Relaxed crystal structures

Tl2PbZrS4 (C2/c), relaxed in r2SCAN+rVV10:
{"group": "C2/c", "cell": {"a": 15.428, "b": 8.225, "c": 6.776, "beta": 109.07}, "sites": [["Tl", "8f", 0.2508, 0.1257, 0.7675], ["Zr", "4e", 0, 0.1222, 0.25], ["Pb", "4e", 0, 0.6233, 0.25], ["S", "8f", 0.0971, 0.104, 0.0022], ["S", "8f", 0.107, 0.6606, 0.965]]}

TlScZr2S6 (P63/mcm), relaxed in r2SCAN+rVV10:
{"group": "P6_3/mcm", "cell": {"a": 6.388, "c": 15.363}, "sites": [["Tl", "2a", 0, 0, 0.25], ["Sc", "2b", 0, 0, 0], ["Zr", "4d", "1/3", "2/3", 0], ["S", "12k", 0.3362, 0, 0.0938]]}

Tl2Cu2ZrS4 (P42/mcm), relaxed in r2SCAN+rVV10:
{"group": "P4_2/mcm", "cell": {"a": 5.643, "c": 12.763}, "sites": [["Tl", "4j", 0.2564, 0.2564, 0.5], ["Zr", "2b", 0, 0, 0.25], ["Cu", "4e", 0, 0.5, 0.25], ["S", "8o", 0.254, 0.254, 0.1492]]}

TlYZrS6 (C2/m), relaxed in r2SCAN+rVV10:
{"group": "C2/m", "cell": {"a": 20.865, "b": 5.247, "c": 7.704, "beta": 100.67}, "sites": [["Tl", "4i", 0.0012, 0, 0.2512], ["Zr", "4i", 0.8146, 0.5, 0.1557], ["Y", "4i", 0.8153, 0.5, 0.6584], ["S", "4i", 0.7747, 0, 0.1247], ["S", "4i", 0.7722, 0, 0.65], ["S", "8j", 0.8968, 0.3018, 0.9633], ["S", "8j", 0.8956, 0.3016, 0.4324]]}

TlScZrS6 (C2/m), relaxed in r2SCAN+rVV10:
{"group": "C2/m", "cell": {"a": 20.909, "b": 5.166, "c": 7.417, "beta": 100.21}, "sites": [["Tl", "4i", -0.0017, 0, 0.2481], ["Zr", "4i", 0.814, 0.5, 0.1587], ["Sc", "4i", 0.8128, 0.5, 0.6553], ["S", "4i", 0.7732, 0, 0.1344], ["S", "4i", 0.7723, 0, 0.6393], ["S", "8j", 0.8928, 0.2994, 0.9484], ["S", "8j", 0.8931, 0.2993, 0.4448]]}

TlScZrS6 (C2/m), relaxed in r2SCAN+rVV10:
{"group": "C2/m", "cell": {"a": 20.899, "b": 5.167, "c": 7.415, "beta": 100.23}, "sites": [["Tl", "2a", 0, 0, 0], ["Tl", "2c", 0, 0, 0.5], ["Zr", "4i", 0.8141, 0.5, 0.9056], ["Sc", "4i", 0.8127, 0.5, 0.4074], ["S", "4i", 0.7734, 0, 0.8893], ["S", "4i", 0.7722, 0, 0.3826], ["S", "8j", 0.8929, 0.2994, 0.1951], ["S", "8j", 0.8931, 0.2994, 0.6977]]}

TlYZrS6 (Pmmm), relaxed in r2SCAN+rVV10:
{"group": "Pmmm", "cell": {"a": 3.811, "b": 5.238, "c": 20.722}, "sites": [["Tl", "1e", 0, 0.5, 0], ["Tl", "1d", 0.5, 0, 0.5], ["Zr", "2q", 0, 0, 0.1828], ["Y", "2t", 0.5, 0.5, 0.3137], ["S", "4v", 0.5, 0.1979, 0.1034], ["S", "2r", 0, 0.5, 0.2182], ["S", "2s", 0.5, 0, 0.265], ["S", "4u", 0, 0.2997, 0.3959]]}

TlYZrS6 (Imm2), relaxed in r2SCAN+rVV10:
{"group": "Imm2", "cell": {"a": 3.803, "b": 5.24, "c": 20.831}, "sites": [["Tl", "2b", 0, 0.5, 0], ["Zr", "2a", 0, 0, 0.1906], ["Y", "2a", 0, 0, 0.8203], ["S", "4d", 0, 0.6976, 0.614], ["S", "2b", 0, 0.5, 0.2279], ["S", "2b", 0, 0.5, 0.7748], ["S", "4d", 0, 0.3001, 0.4055]]}

TlLaZrS6 (Pmmm), relaxed in r2SCAN+rVV10:
{"group": "Pmmm", "cell": {"a": 3.913, "b": 5.287, "c": 21.068}, "sites": [["Tl", "1e", 0, 0.5, 0], ["Tl", "1d", 0.5, 0, 0.5], ["Zr", "2q", 0, 0, 0.1765], ["La", "2t", 0.5, 0.5, 0.312], ["S", "4v", 0.5, 0.1961, 0.0993], ["S", "2r", 0, 0.5, 0.2103], ["S", "2s", 0.5, 0, 0.2554], ["S", "4u", 0, 0.3017, 0.4]]}

TlScZrS4 (C2/m), relaxed in r2SCAN+rVV10:
{"group": "C2/m", "cell": {"a": 17.768, "b": 5.081, "c": 7.35, "beta": 94.27}, "sites": [["Tl", "2a", 0, 0, 0], ["Tl", "2c", 0, 0, 0.5], ["Zr", "4i", 0.8182, 0.5, 0.8825], ["Sc", "4i", 0.811, 0.5, 0.3863], ["S", "4i", 0.7947, 0, 0.8861], ["S", "4i", 0.7937, 0, 0.3802], ["S", "4i", 0.9072, 0.5, 0.1522], ["S", "4i", 0.9091, 0.5, 0.653]]}

TlScZrS4 (C2/c), relaxed in r2SCAN+rVV10:
{"group": "C2/c", "cell": {"a": 6.234, "b": 18.006, "c": 6.232, "beta": 107.96}, "sites": [["Tl", "4c", 0.25, 0.25, 0], ["Zr", "4e", 0, 0.0674, 0.25], ["Sc", "4e", 0, 0.4381, 0.25], ["S", "8f", 0.7514, 0.0429, 0.5001], ["S", "8f", 0.2512, 0.1568, 0.4994]]}

TlRhZrS4 (C2/c), relaxed in r2SCAN+rVV10:
{"group": "C2/c", "cell": {"a": 5.908, "b": 18.013, "c": 6.004, "beta": 108.89}, "sites": [["Tl", "4c", 0.25, 0.25, 0], ["Zr", "4e", 0, 0.0719, 0.25], ["Rh", "4e", 0, 0.4444, 0.25], ["S", "8f", 0.733, 0.0399, 0.4995], ["S", "8f", 0.2626, 0.1572, 0.5267]]}

TlYZrS6 (C2/m), relaxed in r2SCAN+rVV10:
{"group": "C2/m", "cell": {"a": 6.49, "b": 20.484, "c": 6.526, "beta": 107.44}, "sites": [["Tl", "4i", 0.2519, 0, 0.7471], ["Zr", "4g", 0, 0.1867, 0], ["Y", "4h", 0, 0.3166, 0.5], ["S", "8j", 0.2537, 0.2262, 0.763], ["S", "8j", 0.3308, 0.103, 0.1366], ["S", "8j", 0.1318, 0.1049, 0.3342]]}

TlScZrS6 (C2/c), relaxed in r2SCAN+rVV10:
{"group": "C2/c", "cell": {"a": 6.364, "b": 20.568, "c": 6.358, "beta": 108.72}, "sites": [["Tl", "4c", 0.25, 0.25, 0], ["Zr", "4e", 0, 0.0629, 0.25], ["Sc", "4e", 0, 0.4358, 0.25], ["S", "8f", 0.751, 0.0228, 0.4978], ["S", "8f", 0.147, 0.1432, 0.5974], ["S", "8f", 0.3481, 0.1427, 0.3975]]}

TlScZrS6 (C2/m), relaxed in r2SCAN+rVV10:
{"group": "C2/m", "cell": {"a": 21.258, "b": 3.705, "c": 10.343, "beta": 104.03}, "sites": [["Tl", "4i", -0.0006, 0.5, 0.2652], ["Zr", "4i", 0.8119, 0.5, 0.9023], ["Sc", "4i", 0.8151, 0.5, 0.4118], ["S", "4i", 0.7746, 0.5, 0.1346], ["S", "4i", 0.7709, 0.5, 0.6379], ["S", "4i", 0.8907, 0, 0.0426], ["S", "4i", 0.8898, 0, 0.8417], ["S", "4i", 0.8956, 0, 0.5491], ["S", "4i", 0.8951, 0, 0.3481]]}

TlLuZrS6 (Pmmm), relaxed in r2SCAN+rVV10:
{"group": "Pmmm", "cell": {"a": 3.766, "b": 5.206, "c": 20.659}, "sites": [["Tl", "1e", 0, 0.5, 0], ["Tl", "1d", 0.5, 0, 0.5], ["Zr", "2q", 0, 0, 0.1851], ["Lu", "2t", 0.5, 0.5, 0.3144], ["S", "4v", 0.5, 0.1991, 0.1049], ["S", "2r", 0, 0.5, 0.2215], ["S", "2s", 0.5, 0, 0.2683], ["S", "4u", 0, 0.2984, 0.3944]]}
